Relaxed surfaces of Cs2ZnTe2 (Ibam)

Miller indices refer to the conventional cell with roughly a = 8.0 Å, b = 14.9 Å, c = 6.8 Å. A slab's termination, or an adsorbate's site, needn't be the most stable one. Unless it was free, the lattice is the bulk crystal's, which may come from another functional.

A (110) slab (8 Cs, 8 Te and 4 Zn atoms), relaxed in r2SCAN+rVV10:
20
Lattice="7.1145 0 0 3.5572 8.511 0 0 0 29.7864" pbc="T T F"
Cs 7.114 0.824 8.348
Te 3.557 0.687 9.511
Cs 7.114 5.443 10.252
Te 3.557 6.59 10.858
Zn 1.797 0.01 11.442
Zn 5.317 0.01 11.442
Te 7.114 1.971 11.994
Cs 3.557 3.126 12.603
Te 7.114 7.833 13.367
Cs 3.557 7.727 14.667
Cs 7.114 4.34 15.119
Te 3.557 4.234 16.419
Cs 3.557 0.43 17.183
Te 7.114 1.585 17.792
Zn 1.797 3.546 18.344
Zn 5.317 3.546 18.344
Te 7.114 5.477 18.929
Cs 3.557 6.624 19.535
Te 3.557 2.869 20.275
Cs 7.114 2.732 21.439

A (011) slab (8 Cs, 8 Te and 4 Zn atoms), relaxed in r2SCAN+rVV10:
20
Lattice="7.7801 0 0 -3.8901 8.3641 0 0 0 27.9925" pbc="T T F"
Cs 2.352 1.972 8.248
Te 6.262 1.378 8.262
Zn 3.353 7.848 9.55
Cs -1.413 4.926 9.698
Te 2.489 5.463 10.128
Te -2.561 8.208 11.405
Cs 5.032 0.541 11.909
Zn 3.859 6.071 12.376
Cs 1.363 3.366 13.042
Te 5.311 4.037 13.372
Te 2.469 6.64 14.62
Cs -1.363 7.311 14.95
Zn 3.922 4.606 15.617
Cs 6.638 1.771 16.084
Te 2.561 2.469 16.588
Te 5.291 5.214 17.864
Cs 1.413 5.751 18.295
Zn 4.427 2.828 18.443
Cs 1.538 0.34 19.745
Te 5.408 0.935 19.731

A (101) slab (12 Cs, 12 Te and 6 Zn atoms), relaxed in r2SCAN+rVV10:
30
Lattice="9.2245 0 0 -3.2 8.6517 0 0 0 30.2875" pbc="T T F"
Cs -2.081 6.996 8.128
Te 1.128 4.955 8.326
Cs 3.656 2.219 8.784
Zn 3.175 6.194 9.022
Te 6.926 0.052 9.052
Te 5.011 5.19 10.712
Cs -0.911 3 10.854
Zn 5.1 7.891 11.186
Te 1.604 0.174 11.456
Cs 1.473 6.618 11.968
Cs 4.143 2.328 13.307
Te 7.341 0.088 13.557
Zn 0.614 1.061 13.81
Cs 6.645 5.925 14.062
Te 0.647 3.701 14.362
Te 2.097 0.239 15.926
Cs 2.123 6.667 16.226
Zn 2.13 2.879 16.478
Te 4.628 3.852 16.731
Cs 7.825 1.612 16.981
Cs -1.93 5.974 18.319
Te 1.139 3.766 18.832
Zn 3.669 4.701 19.102
Cs 3.655 0.94 19.433
Te 3.757 7.402 19.576
Te 5.042 3.888 21.235
Zn 5.593 6.397 21.266
Cs 8.312 1.721 21.504
Te -1.585 7.636 21.961
Cs 1.624 5.595 22.159

A (321) slab (20 Cs, 20 Te and 10 Zn atoms), relaxed in r2SCAN+rVV10:
50
Lattice="9.2245 0 0 2.2871 19.5846 0 0 0 29.1913" pbc="T T F"
Te 6.928 11.431 8.171
Cs 8.086 14.944 8.326
Cs 1.315 9.866 8.371
Zn 6.408 9.297 9.502
Te 4.379 7.821 9.552
Te 10.615 13.064 10.339
Zn 8.151 11.969 10.462
Cs 8.586 1.317 10.603
Te 9.487 17.496 10.658
Cs 3.778 15.892 10.775
Te 8.164 9.461 11.536
Cs 4.487 11.215 11.577
Cs 6.764 6.051 11.731
Zn 9.474 15.039 11.757
Te 6.989 13.971 11.918
Cs 2.124 7.486 12.646
Te 4.05 19.068 12.745
Te 0.695 3.961 12.88
Zn 10.789 18.053 12.946
Cs 4.154 2.303 13.008
Cs 7.246 17.19 13.878
Cs 9.502 12.007 14.005
Zn 0.671 1.541 14.081
Te 10.77 15.609 14.053
Te 7.373 0.567 14.274
Te 4.595 5.574 14.917
Zn 2.073 4.6 15.111
Te 3.485 10.117 15.138
Cs 4.753 13.719 15.186
Cs 7.009 8.536 15.314
Cs 7.814 3.837 16.183
Zn 3.466 7.672 16.245
Te 2.048 2.18 16.311
Te 0.98 6.658 16.447
Cs 2.907 18.24 16.545
Te 7.266 11.754 17.273
Zn 4.781 10.686 17.434
Cs 5.204 0.09 17.46
Cs 9.768 14.51 17.614
Te 6.091 16.264 17.655
Cs 1.253 9.833 18.417
Te 4.769 8.229 18.533
Cs 3.382 4.824 18.589
Zn 6.104 13.756 18.729
Te 3.64 12.661 18.853
Te 9.876 17.905 19.639
Zn 7.847 16.428 19.689
Cs 3.715 15.86 20.82
Cs 6.169 10.782 20.865
Te 7.327 14.294 21.02

A (211) slab (16 Cs, 16 Te and 8 Zn atoms), relaxed in r2SCAN+rVV10:
40
Lattice="9.2245 0 0 -0.4564 13.6424 0 0 0 29.7296" pbc="T T F"
Cs 1.243 10.495 8.214
Te 6.862 12.102 8.298
Cs 8.621 1.852 8.908
Te 4.307 8.328 9.105
Zn 6.345 9.78 9.263
Zn 8.097 12.264 10.637
Te 1.352 13.329 10.692
Cs 6.723 6.215 10.919
Te 8.11 9.62 11.297
Cs 4.164 2.405 11.534
Te 0.684 4.033 11.703
Cs 4.452 11.341 11.654
Cs 2.08 7.52 12.106
Te 7.406 0.388 12.383
Zn 0.667 1.433 12.392
Zn 2.036 4.252 14.039
Te 4.549 5.263 14.007
Cs 0.257 11.734 14.134
Te 2.025 1.638 14.718
Cs 6.98 8.113 14.818
Cs 7.732 3.201 14.912
Te 3.462 9.676 15.012
Cs 4.774 13.222 15.596
Te 0.938 6.051 15.723
Zn 3.451 7.062 15.691
Zn 4.82 9.881 17.337
Te 7.305 10.926 17.347
Cs 3.407 3.794 17.623
Te 4.804 7.281 18.027
Cs 0.579 13.616 18.076
Cs 1.323 8.909 18.195
Te 6.602 1.694 18.433
Cs 7.989 5.099 18.811
Te 3.678 11.628 19.038
Zn 6.158 12.692 19.093
Zn 8.367 1.534 20.467
Te 1.18 2.987 20.625
Cs 6.091 9.462 20.822
Te 7.393 12.854 21.432
Cs 4.244 0.819 21.516

A (310) slab (16 Cs, 16 Te and 8 Zn atoms), relaxed in r2SCAN+rVV10:
40
Lattice="7.1145 0 0 3.5572 23.0408 0 0 0 29.7619" pbc="T T F"
Cs 7.114 16.309 8.297
Cs 3.557 12.118 9.28
Te 3.557 15.858 9.384
Te 7.114 13.007 10.048
Cs 7.114 1.67 10.54
Zn 5.336 14.756 11.1
Zn 8.893 14.756 11.1
Cs 7.114 20.345 11.264
Te 3.557 1.126 11.553
Te 7.114 16.522 12.119
Te 3.557 21.289 12.125
Te 3.557 13.63 12.799
Cs 3.557 17.498 12.978
Zn 5.354 22.983 13.226
Zn 8.875 22.983 13.226
Cs 3.557 9.826 13.694
Cs 7.114 13.121 13.984
Te 7.114 1.657 14.33
Cs 7.114 5.515 14.627
Te 7.114 9.352 14.869
Te 7.114 21.807 14.893
Cs 3.557 2.603 15.135
Te 3.557 6.461 15.432
Cs 7.114 18.038 15.778
Cs 3.557 21.333 16.068
Zn 1.76 8.176 16.536
Zn 5.354 8.176 16.536
Cs 3.557 13.661 16.784
Te 3.557 17.529 16.963
Te 3.557 9.869 17.637
Te 7.114 14.637 17.643
Te 7.114 6.992 18.209
Cs 7.114 10.814 18.498
Zn 5.336 16.403 18.662
Zn 8.893 16.403 18.662
Cs 3.557 6.448 19.222
Te 7.114 18.151 19.714
Te 3.557 15.301 20.378
Cs 3.557 19.041 20.482
Cs 7.114 14.85 21.465

A (310) slab (24 Cs, 24 Te and 12 Zn atoms), relaxed in r2SCAN+rVV10:
60
Lattice="7.1145 0 0 3.5572 23.0408 0 0 0 34.8742" pbc="T T F"
Cs 7.114 16.646 8.29
Cs 3.557 12.399 9.026
Te 3.557 16.131 9.348
Te 7.114 13.241 9.845
Cs 7.114 1.736 10.913
Zn 5.335 14.926 10.992
Zn 8.893 14.926 10.992
Cs 7.114 20.491 11.541
Te 3.557 1.244 11.977
Te 7.114 16.629 12.111
Te 3.557 21.39 12.466
Te 3.557 13.697 12.617
Cs 3.557 17.551 13.05
Cs 3.557 9.866 13.431
Zn 1.797 0.015 13.613
Zn 5.317 0.015 13.613
Cs 7.114 13.135 13.809
Cs 7.114 5.57 14.155
Te 7.114 9.345 14.606
Te 7.114 1.715 14.732
Te 3.557 6.455 15.097
Te 7.114 21.815 15.235
Cs 3.557 2.632 15.674
Cs 7.114 17.953 15.818
Zn 1.778 8.132 16.232
Zn 5.337 8.132 16.232
Cs 3.557 21.314 16.448
Cs 3.557 13.646 16.558
Te 3.557 17.463 17.021
Te 3.557 9.839 17.351
Te 7.114 14.515 17.523
Te 7.114 6.891 17.854
Cs 7.114 10.708 18.316
Cs 7.114 3.04 18.426
Zn 5.335 16.222 18.642
Zn 8.894 16.222 18.642
Cs 3.557 6.402 19.056
Cs 7.114 21.722 19.2
Te 3.557 2.539 19.639
Te 7.114 17.899 19.777
Te 3.557 22.639 20.142
Te 3.557 15.009 20.269
Cs 3.557 18.785 20.719
Cs 3.557 11.219 21.065
Zn 1.797 1.298 21.261
Zn 5.317 1.298 21.261
Cs 7.114 14.488 21.443
Cs 7.114 6.804 21.824
Te 7.114 10.658 22.257
Te 7.114 2.964 22.408
Te 3.557 7.725 22.763
Te 3.557 0.069 22.897
Cs 3.557 3.863 23.333
Zn 1.778 9.428 23.882
Zn 5.336 9.428 23.882
Cs 3.557 22.618 23.961
Te 3.557 11.113 25.03
Te 7.114 8.223 25.526
Cs 7.114 11.955 25.848
Cs 3.557 7.709 26.584

A (112) slab (16 Cs, 16 Te and 8 Zn atoms), relaxed in r2SCAN+rVV10:
40
Lattice="9.2245 0 0 -0.081 14.3578 0 0 0 28.5311" pbc="T T F"
Te 8.736 12.745 8.117
Cs 4.298 4.267 8.367
Te 6.556 7.011 8.994
Cs 3.009 13.418 9.165
Cs 0.404 9.198 9.342
Zn 8.347 0.22 9.701
Zn 4.431 7.825 10.019
Te 6.071 1.438 10.21
Cs 8.609 4.256 10.612
Te 3.813 10.142 10.962
Te 2.639 6.249 11.199
Cs 7.084 11.928 11.53
Te 0.498 0.742 11.923
Zn 7.188 1.413 12.657
Zn 2.517 8.554 12.677
Cs 3.671 2.714 12.807
Cs 6.191 7.128 12.891
Te 0.046 9.278 13.375
Cs 2.445 12.214 13.756
Te 7.126 3.667 14.152
Te 5.755 14.185 14.379
Cs 1.211 5.638 14.775
Te 3.61 8.574 15.157
Cs 6.69 10.725 15.64
Cs 0.066 0.78 15.724
Zn 5.774 2.081 15.874
Zn 1.139 9.298 15.854
Te 3.239 2.753 16.608
Cs 5.797 5.924 17.001
Te 1.017 11.603 17.332
Te 9.068 7.71 17.569
Cs 4.272 13.596 17.919
Te 6.891 2.056 18.321
Zn 8.45 10.027 18.512
Zn 4.615 3.275 18.83
Cs 3.252 8.654 19.189
Cs 0.647 4.434 19.366
Te 6.325 10.842 19.537
Cs 8.583 13.585 20.164
Te 4.145 5.107 20.414

A (100) slab (12 Cs, 12 Te and 6 Zn atoms), relaxed in r2SCAN+rVV10:
30
Lattice="7.1145 0 0 0 15.14 0 0 0 29.2088" pbc="T T F"
Cs 0 5.416 8.358
Cs 3.557 9.724 8.358
Te 3.557 6.106 9.306
Te 0 9.034 9.306
Zn 1.779 7.57 10.727
Zn 5.336 7.57 10.727
Te 0 6.087 12.124
Te 3.557 9.053 12.124
Cs 0 2.185 12.152
Cs 3.557 12.955 12.152
Te 3.557 1.475 13.203
Cs 3.557 5.334 13.183
Cs 0 9.806 13.183
Te 0 13.665 13.203
Zn 1.779 0 14.604
Zn 5.336 0 14.604
Te 0 1.475 16.005
Cs 0 5.334 16.026
Cs 3.557 9.806 16.026
Te 3.557 13.665 16.005
Cs 3.557 2.185 17.056
Te 3.557 6.087 17.085
Te 0 9.053 17.085
Cs 0 12.955 17.056
Zn 1.779 7.57 18.481
Zn 5.336 7.57 18.481
Te 0 6.106 19.903
Te 3.557 9.034 19.903
Cs 3.557 5.416 20.851
Cs 0 9.724 20.851

A (213) slab (24 Cs, 24 Te and 12 Zn atoms), relaxed in r2SCAN+rVV10 with the first 24 atoms held:
60
Lattice="9.2245 0 0 3.119 22.6324 0 0 0 28.6067" pbc="T T F"
Te 6.295 21.12 12.204
Cs 5.299 10.204 12.287
Cs 3.763 18.229 12.306
Te 2.767 7.313 12.389
Cs 6.368 0.668 12.711
Te 8.506 12.358 12.813
Zn 3.805 21.979 12.798
Te 0.637 1.859 13.787
Zn 8.458 14.87 13.802
Cs 2.775 13.548 13.888
Te 6.376 6.904 14.211
Cs 3.844 4.012 14.313
Cs 8.499 18.62 14.294
Te 5.967 15.729 14.396
Cs 9.568 9.084 14.719
Zn 3.886 7.762 14.805
Te 11.706 20.774 14.82
Zn 8.539 0.654 15.809
Te 3.837 10.275 15.794
Cs 5.975 21.964 15.895
Te 9.576 15.319 16.218
Cs 8.58 4.403 16.301
Cs 7.044 12.428 16.32
Te 6.048 1.512 16.403
Cs 7.022 1.547 8.185
Te 9.295 4.343 8.33
Cs 3.198 6.443 8.647
Te 5.408 18.318 8.713
Zn 7.172 5.311 9.25
Cs 8.968 19.037 9.514
Te 6.575 7.74 9.799
Zn 4.963 20.36 10.015
Te 3.019 12.6 10.174
Cs 2.139 1.792 10.299
Cs 9.799 9.837 10.267
Te 11.893 21.614 10.376
Cs 6.131 14.928 10.472
Te 5.365 3.944 10.677
Zn 10.182 13.63 11.139
Zn 5.286 6.501 11.786
Te 9.716 16.106 11.788
Cs 8.919 5.147 12.163
Cs 3.424 17.486 16.444
Te 2.627 6.527 16.819
Zn 7.058 16.131 16.821
Zn 2.161 9.002 17.467
Te 6.979 18.688 17.93
Cs 6.212 7.704 18.135
Te 0.45 1.018 18.23
Cs 2.545 12.796 18.34
Cs 10.205 20.841 18.307
Te 9.325 10.033 18.433
Zn 7.38 2.272 18.592
Te 5.768 14.893 18.807
Cs 3.376 3.595 19.093
Zn 5.172 17.321 19.357
Te 6.936 4.315 19.894
Cs 9.146 16.189 19.96
Te 3.048 18.29 20.277
Cs 5.321 21.085 20.421
